Relaxed structures from a DFT study of a free-standing 1.89 nm thick (111) film of Al3Sc (Pm-3m); 8 atomic layers

They can include metastable forms, forms that only their symmetry keeps from distorting, and reference structures, such as a clean host or a free molecule. Many lattices were held, and may come from another functional.

A film (24 Al and 8 Sc atoms), relaxed in PBEsol:
32
Lattice="5.7793 0 0 2.8897 5.0051 0 0 0 31.5" pbc="T T F"
Al 5.779 1.69 7.366
Al 4.353 4.16 7.366
Al 7.206 4.16 7.366
Sc 2.89 1.668 7.539
Al 4.36 2.517 9.812
Al 7.199 2.517 9.812
Al 5.779 4.976 9.812
Sc 0 0 9.893
Al 1.447 0.835 12.212
Al 4.333 0.835 12.212
Al 2.89 3.335 12.212
Sc 5.779 3.337 12.215
Sc 2.89 1.668 14.572
Al 5.779 1.667 14.572
Al 4.333 4.172 14.572
Al 7.226 4.172 14.572
Sc 0 0 16.928
Al 2.89 0.002 16.928
Al 1.446 2.502 16.928
Al 4.333 2.502 16.928
Al 1.443 0.833 19.288
Al 4.336 0.833 19.288
Al 2.89 3.339 19.288
Sc 5.779 3.337 19.285
Sc 2.89 1.668 21.607
Al 5.779 1.698 21.688
Al 4.36 4.156 21.688
Al 7.199 4.156 21.688
Sc 0 0 23.961
Al 4.353 2.513 24.134
Al 7.206 2.513 24.134
Al 5.779 4.984 24.134

A film (24 Al and 8 Sc atoms), relaxed in r2SCAN:
32
Lattice="5.7793 0 0 2.8897 5.0051 0 0 0 31.5" pbc="T T F"
Al 5.779 1.699 7.368
Al 4.361 4.156 7.368
Al 7.198 4.156 7.368
Sc 2.89 1.668 7.52
Al 4.361 2.518 9.807
Al 7.198 2.518 9.807
Al 5.779 4.975 9.807
Sc 0 0 9.875
Al 1.447 0.835 12.207
Al 4.332 0.835 12.207
Al 2.89 3.334 12.207
Sc 5.779 3.337 12.211
Sc 2.89 1.668 14.575
Al 5.779 1.666 14.568
Al 4.332 4.172 14.568
Al 7.227 4.172 14.568
Sc 0 0 16.925
Al 2.89 0.003 16.932
Al 1.447 2.501 16.932
Al 4.332 2.501 16.932
Al 1.443 0.833 19.293
Al 4.337 0.833 19.293
Al 2.89 3.339 19.293
Sc 5.779 3.337 19.289
Sc 2.89 1.668 21.625
Al 5.779 1.699 21.693
Al 4.361 4.156 21.693
Al 7.198 4.156 21.693
Sc 0 0 23.98
Al 4.361 2.518 24.132
Al 7.198 2.518 24.132
Al 5.779 4.975 24.132
